Relaxed structures from a DFT study of TaCl adsorbed on Al-terminated Al3Ta(110)

They can include metastable forms and reference structures, such as a clean host or a free molecule. Learned potentials proposed many of the starting structures, and made any amorphous part.

A slab (Al66ClTa19), relaxed in rev-vdW-DF2 with the first 48 atoms held:
86
Lattice="10.8783 0 0 -2.7196 12.8247 0 0 0 25" pbc="T T F"
Al 1.36 2.138 6
Al 4.079 2.138 6
Al 6.799 2.138 6
Al 9.518 2.138 6
Al -1.36 6.412 6
Al 1.36 6.412 6
Al 4.079 6.412 6
Al 6.799 6.412 6
Al -1.36 10.687 6
Al 1.36 10.687 6
Al 4.079 10.687 6
Al 6.799 10.687 6
Al 0 0 7.36
Ta 2.72 0 7.36
Al 5.439 0 7.36
Ta 8.159 0 7.36
Ta 0 4.275 7.36
Al 2.72 4.275 7.36
Ta 5.439 4.275 7.36
Al 8.159 4.275 7.36
Al 0 8.55 7.36
Ta 2.72 8.55 7.36
Al 5.439 8.55 7.36
Ta 8.159 8.55 7.36
Al 1.36 2.138 8.72
Al 4.079 2.138 8.72
Al 6.799 2.138 8.72
Al 9.518 2.138 8.72
Al -1.36 6.412 8.72
Al 1.36 6.412 8.72
Al 4.079 6.412 8.72
Al 6.799 6.412 8.72
Al -1.36 10.687 8.72
Al 1.36 10.687 8.72
Al 4.079 10.687 8.72
Al 6.799 10.687 8.72
Ta 0 0 10.079
Al 2.72 0 10.079
Ta 5.439 0 10.079
Al 8.159 0 10.079
Al 0 4.275 10.079
Ta 2.72 4.275 10.079
Al 5.439 4.275 10.079
Ta 8.159 4.275 10.079
Ta 0 8.55 10.079
Al 2.72 8.55 10.079
Ta 5.439 8.55 10.079
Al 8.159 8.55 10.079
Al 1.361 2.142 11.407
Al 4.078 2.142 11.407
Al 6.79 2.124 11.449
Al -1.352 6.425 11.448
Al 1.361 6.408 11.407
Al 4.078 6.407 11.407
Al -1.365 10.684 11.416
Al 1.36 10.687 11.41
Al 4.084 10.691 11.416
Al 6.799 10.687 11.418
Al 9.527 2.124 11.45
Al 6.79 6.426 11.451
Al 8.157 4.276 12.707
Ta 0.01 4.276 12.782
Ta 5.427 4.274 12.784
Ta 2.719 8.555 12.792
Ta 8.159 8.557 12.797
Ta 0.002 12.819 12.792
Ta 5.44 12.817 12.797
Al -0.006 0.025 13.019
Al 5.448 0.024 13.022
Al 2.718 4.275 13.021
Al -0.007 8.527 13.021
Al 5.447 8.525 13.02
Al 1.37 2.144 14.039
Al 4.067 2.142 14.039
Al 1.372 6.408 14.038
Al 4.069 6.406 14.039
Al -1.361 10.685 14.05
Al 1.361 10.687 14.045
Al 4.082 10.69 14.05
Al 6.8 10.687 14.054
Al 6.824 2.196 14.172
Al 9.497 2.196 14.171
Al 6.822 6.354 14.175
Al 9.495 6.354 14.169
Ta 8.163 4.275 15.349
Cl 8.179 4.274 17.633

A slab (Al66ClTa19), relaxed in rev-vdW-DF2 with the first 48 atoms held:
86
Lattice="10.8783 0 0 -2.7196 12.8247 0 0 0 25" pbc="T T F"
Al 1.36 2.138 6
Al 4.079 2.138 6
Al 6.799 2.138 6
Al 9.518 2.138 6
Al -1.36 6.412 6
Al 1.36 6.412 6
Al 4.079 6.412 6
Al 6.799 6.412 6
Al -1.36 10.687 6
Al 1.36 10.687 6
Al 4.079 10.687 6
Al 6.799 10.687 6
Al 0 0 7.36
Ta 2.72 0 7.36
Al 5.439 0 7.36
Ta 8.159 0 7.36
Ta 0 4.275 7.36
Al 2.72 4.275 7.36
Ta 5.439 4.275 7.36
Al 8.159 4.275 7.36
Al 0 8.55 7.36
Ta 2.72 8.55 7.36
Al 5.439 8.55 7.36
Ta 8.159 8.55 7.36
Al 1.36 2.138 8.72
Al 4.079 2.138 8.72
Al 6.799 2.138 8.72
Al 9.518 2.138 8.72
Al -1.36 6.412 8.72
Al 1.36 6.412 8.72
Al 4.079 6.412 8.72
Al 6.799 6.412 8.72
Al -1.36 10.687 8.72
Al 1.36 10.687 8.72
Al 4.079 10.687 8.72
Al 6.799 10.687 8.72
Ta 0 0 10.079
Al 2.72 0 10.079
Ta 5.439 0 10.079
Al 8.159 0 10.079
Al 0 4.275 10.079
Ta 2.72 4.275 10.079
Al 5.439 4.275 10.079
Ta 8.159 4.275 10.079
Ta 0 8.55 10.079
Al 2.72 8.55 10.079
Ta 5.439 8.55 10.079
Al 8.159 8.55 10.079
Al 1.351 2.135 11.414
Al 4.066 2.136 11.413
Al 6.787 2.143 11.412
Al 9.51 2.136 11.414
Al -1.355 6.404 11.42
Al 1.366 6.408 11.413
Al 4.084 6.419 11.41
Al -1.355 10.695 11.419
Al 1.366 10.692 11.411
Al 4.085 10.681 11.412
Al 6.797 6.409 11.466
Al 6.797 10.691 11.466
Ta 8.208 8.55 12.677
Ta 8.129 0.001 12.787
Ta -0.021 4.275 12.799
Ta 5.407 4.283 12.785
Ta 2.726 8.55 12.787
Ta -0.021 12.816 12.796
Al 0.022 8.546 12.943
Al 5.412 0.01 12.999
Al 2.694 4.266 12.999
Al 8.134 4.28 12.99
Al 8.134 12.82 12.99
Al 5.481 8.553 13.081
Al 1.338 2.134 14.058
Al 4.058 2.141 14.053
Al 6.769 2.14 14.055
Al 9.489 2.136 14.058
Al 1.33 6.413 14.06
Al 4.027 6.396 14.055
Al 9.454 6.423 14.096
Al -1.425 10.674 14.093
Al 1.332 10.683 14.058
Al 4.026 10.706 14.056
Al 6.724 6.288 14.286
Al 6.72 10.817 14.29
Ta 7.84 8.553 15.257
Cl -1.37 8.552 16.895

A slab (Al66ClTa19), relaxed in rev-vdW-DF2 with the first 48 atoms held:
86
Lattice="10.8783 0 0 -2.7196 12.8247 0 0 0 25" pbc="T T F"
Al 1.36 2.138 6
Al 4.079 2.138 6
Al 6.799 2.138 6
Al 9.518 2.138 6
Al -1.36 6.412 6
Al 1.36 6.412 6
Al 4.079 6.412 6
Al 6.799 6.412 6
Al -1.36 10.687 6
Al 1.36 10.687 6
Al 4.079 10.687 6
Al 6.799 10.687 6
Al 0 0 7.36
Ta 2.72 0 7.36
Al 5.439 0 7.36
Ta 8.159 0 7.36
Ta 0 4.275 7.36
Al 2.72 4.275 7.36
Ta 5.439 4.275 7.36
Al 8.159 4.275 7.36
Al 0 8.55 7.36
Ta 2.72 8.55 7.36
Al 5.439 8.55 7.36
Ta 8.159 8.55 7.36
Al 1.36 2.138 8.72
Al 4.079 2.138 8.72
Al 6.799 2.138 8.72
Al 9.518 2.138 8.72
Al -1.36 6.412 8.72
Al 1.36 6.412 8.72
Al 4.079 6.412 8.72
Al 6.799 6.412 8.72
Al -1.36 10.687 8.72
Al 1.36 10.687 8.72
Al 4.079 10.687 8.72
Al 6.799 10.687 8.72
Ta 0 0 10.079
Al 2.72 0 10.079
Ta 5.439 0 10.079
Al 8.159 0 10.079
Al 0 4.275 10.079
Ta 2.72 4.275 10.079
Al 5.439 4.275 10.079
Ta 8.159 4.275 10.079
Ta 0 8.55 10.079
Al 2.72 8.55 10.079
Ta 5.439 8.55 10.079
Al 8.159 8.55 10.079
Al 1.365 2.129 11.42
Al 4.085 2.133 11.413
Al 6.803 2.144 11.41
Al 1.365 6.42 11.419
Al 4.086 6.417 11.411
Al 6.804 6.406 11.412
Al -1.368 10.686 11.413
Al 1.351 10.685 11.414
Al 4.066 10.686 11.413
Al 6.787 10.693 11.412
Al 9.517 2.134 11.466
Al -1.361 6.416 11.465
Ta 0.049 4.275 12.678
Ta 2.698 0.001 12.799
Ta 8.126 0.008 12.785
Ta 5.445 4.275 12.786
Ta 2.698 8.54 12.796
Ta 8.128 8.551 12.787
Al 2.742 4.272 12.942
Al 10.853 0.005 12.99
Al -0.024 8.546 12.99
Al 5.411 8.559 12.999
Al 2.693 12.816 12.999
Al 8.201 4.278 13.081
Al 1.296 2.149 14.096
Al 4.049 2.138 14.059
Al 6.747 2.121 14.054
Al 1.296 6.399 14.093
Al 4.052 6.408 14.057
Al 6.746 6.431 14.055
Al -1.389 10.685 14.058
Al 1.338 10.684 14.058
Al 4.058 10.691 14.052
Al 6.769 10.69 14.055
Al 9.444 2.011 14.288
Al 9.44 6.544 14.292
Ta -0.32 4.278 15.255
Cl 1.349 4.278 16.893

A slab (Al66ClTa19), relaxed in rev-vdW-DF2 with the first 48 atoms held:
86
Lattice="10.8783 0 0 -2.7196 12.8247 0 0 0 25" pbc="T T F"
Al 1.36 2.138 6
Al 4.079 2.138 6
Al 6.799 2.138 6
Al 9.518 2.138 6
Al -1.36 6.412 6
Al 1.36 6.412 6
Al 4.079 6.412 6
Al 6.799 6.412 6
Al -1.36 10.687 6
Al 1.36 10.687 6
Al 4.079 10.687 6
Al 6.799 10.687 6
Al 0 0 7.36
Ta 2.72 0 7.36
Al 5.439 0 7.36
Ta 8.159 0 7.36
Ta 0 4.275 7.36
Al 2.72 4.275 7.36
Ta 5.439 4.275 7.36
Al 8.159 4.275 7.36
Al 0 8.55 7.36
Ta 2.72 8.55 7.36
Al 5.439 8.55 7.36
Ta 8.159 8.55 7.36
Al 1.36 2.138 8.72
Al 4.079 2.138 8.72
Al 6.799 2.138 8.72
Al 9.518 2.138 8.72
Al -1.36 6.412 8.72
Al 1.36 6.412 8.72
Al 4.079 6.412 8.72
Al 6.799 6.412 8.72
Al -1.36 10.687 8.72
Al 1.36 10.687 8.72
Al 4.079 10.687 8.72
Al 6.799 10.687 8.72
Ta 0 0 10.079
Al 2.72 0 10.079
Ta 5.439 0 10.079
Al 8.159 0 10.079
Al 0 4.275 10.079
Ta 2.72 4.275 10.079
Al 5.439 4.275 10.079
Ta 8.159 4.275 10.079
Ta 0 8.55 10.079
Al 2.72 8.55 10.079
Ta 5.439 8.55 10.079
Al 8.159 8.55 10.079
Al 4.074 2.144 11.412
Al 6.793 2.132 11.411
Al 9.514 2.13 11.419
Al 4.075 6.406 11.411
Al 6.793 6.417 11.413
Al 9.514 6.421 11.42
Al -1.351 10.689 11.414
Al 1.372 10.682 11.412
Al 4.092 10.689 11.413
Al 6.808 10.69 11.414
Al 1.362 2.134 11.465
Al 1.362 6.416 11.466
Ta -0.049 4.275 12.677
Ta 2.75 -0.001 12.788
Ta 8.181 0.009 12.796
Ta 5.433 4.275 12.787
Ta 2.752 8.542 12.785
Ta 8.18 8.55 12.799
Al 8.137 4.278 12.942
Al 0.025 0.005 12.99
Al 0.026 8.545 12.99
Al 5.466 8.559 12.999
Al 2.748 12.815 12.999
Al 2.677 4.272 13.081
Al 4.133 2.119 14.056
Al 6.827 2.142 14.058
Al 9.584 2.151 14.093
Al -1.294 6.401 14.096
Al 4.132 6.429 14.055
Al 6.83 6.412 14.06
Al -1.33 10.689 14.058
Al 1.39 10.685 14.055
Al 4.102 10.684 14.053
Al 6.821 10.691 14.058
Al 1.439 2.007 14.29
Al 1.436 6.537 14.286
Ta 0.322 4.272 15.257
Cl 9.537 4.274 16.9

A slab (Al66ClTa19), relaxed in rev-vdW-DF2 with the first 48 atoms held:
86
Lattice="10.8783 0 0 -2.7196 12.8247 0 0 0 25" pbc="T T F"
Al 1.36 2.138 6
Al 4.079 2.138 6
Al 6.799 2.138 6
Al 9.518 2.138 6
Al -1.36 6.412 6
Al 1.36 6.412 6
Al 4.079 6.412 6
Al 6.799 6.412 6
Al -1.36 10.687 6
Al 1.36 10.687 6
Al 4.079 10.687 6
Al 6.799 10.687 6
Al 0 0 7.36
Ta 2.72 0 7.36
Al 5.439 0 7.36
Ta 8.159 0 7.36
Ta 0 4.275 7.36
Al 2.72 4.275 7.36
Ta 5.439 4.275 7.36
Al 8.159 4.275 7.36
Al 0 8.55 7.36
Ta 2.72 8.55 7.36
Al 5.439 8.55 7.36
Ta 8.159 8.55 7.36
Al 1.36 2.138 8.72
Al 4.079 2.138 8.72
Al 6.799 2.138 8.72
Al 9.518 2.138 8.72
Al -1.36 6.412 8.72
Al 1.36 6.412 8.72
Al 4.079 6.412 8.72
Al 6.799 6.412 8.72
Al -1.36 10.687 8.72
Al 1.36 10.687 8.72
Al 4.079 10.687 8.72
Al 6.799 10.687 8.72
Ta 0 0 10.079
Al 2.72 0 10.079
Ta 5.439 0 10.079
Al 8.159 0 10.079
Al 0 4.275 10.079
Ta 2.72 4.275 10.079
Al 5.439 4.275 10.079
Ta 8.159 4.275 10.079
Ta 0 8.55 10.079
Al 2.72 8.55 10.079
Ta 5.439 8.55 10.079
Al 8.159 8.55 10.079
Al 1.353 2.133 11.411
Al 4.074 2.13 11.419
Al 9.513 2.144 11.412
Al 1.354 6.417 11.413
Al 4.074 6.421 11.42
Al 9.514 6.406 11.41
Al -1.347 10.688 11.413
Al 1.369 10.689 11.414
Al 4.087 10.688 11.414
Al 6.811 10.682 11.412
Al 6.8 2.134 11.466
Al 6.801 6.416 11.466
Ta 5.39 4.275 12.678
Ta 2.741 0.009 12.797
Ta 8.189 -0.001 12.787
Ta -0.006 4.275 12.787
Ta 2.741 8.549 12.799
Ta 8.191 8.542 12.785
Al 2.697 4.278 12.943
Al 5.464 0.004 12.991
Al 5.465 8.545 12.99
Al 0.027 8.559 12.999
Al -2.692 12.815 12.999
Al 8.116 4.273 13.081
Al 1.388 2.142 14.058
Al 9.571 2.118 14.056
Al 4.144 2.151 14.092
Al -1.307 6.429 14.054
Al 1.39 6.412 14.06
Al 4.144 6.401 14.097
Al -1.338 10.684 14.053
Al 1.382 10.691 14.058
Al 4.109 10.689 14.058
Al 6.829 10.684 14.055
Al 6.878 2.005 14.293
Al 6.875 6.537 14.289
Ta 5.758 4.271 15.255
Cl 4.089 4.264 16.892
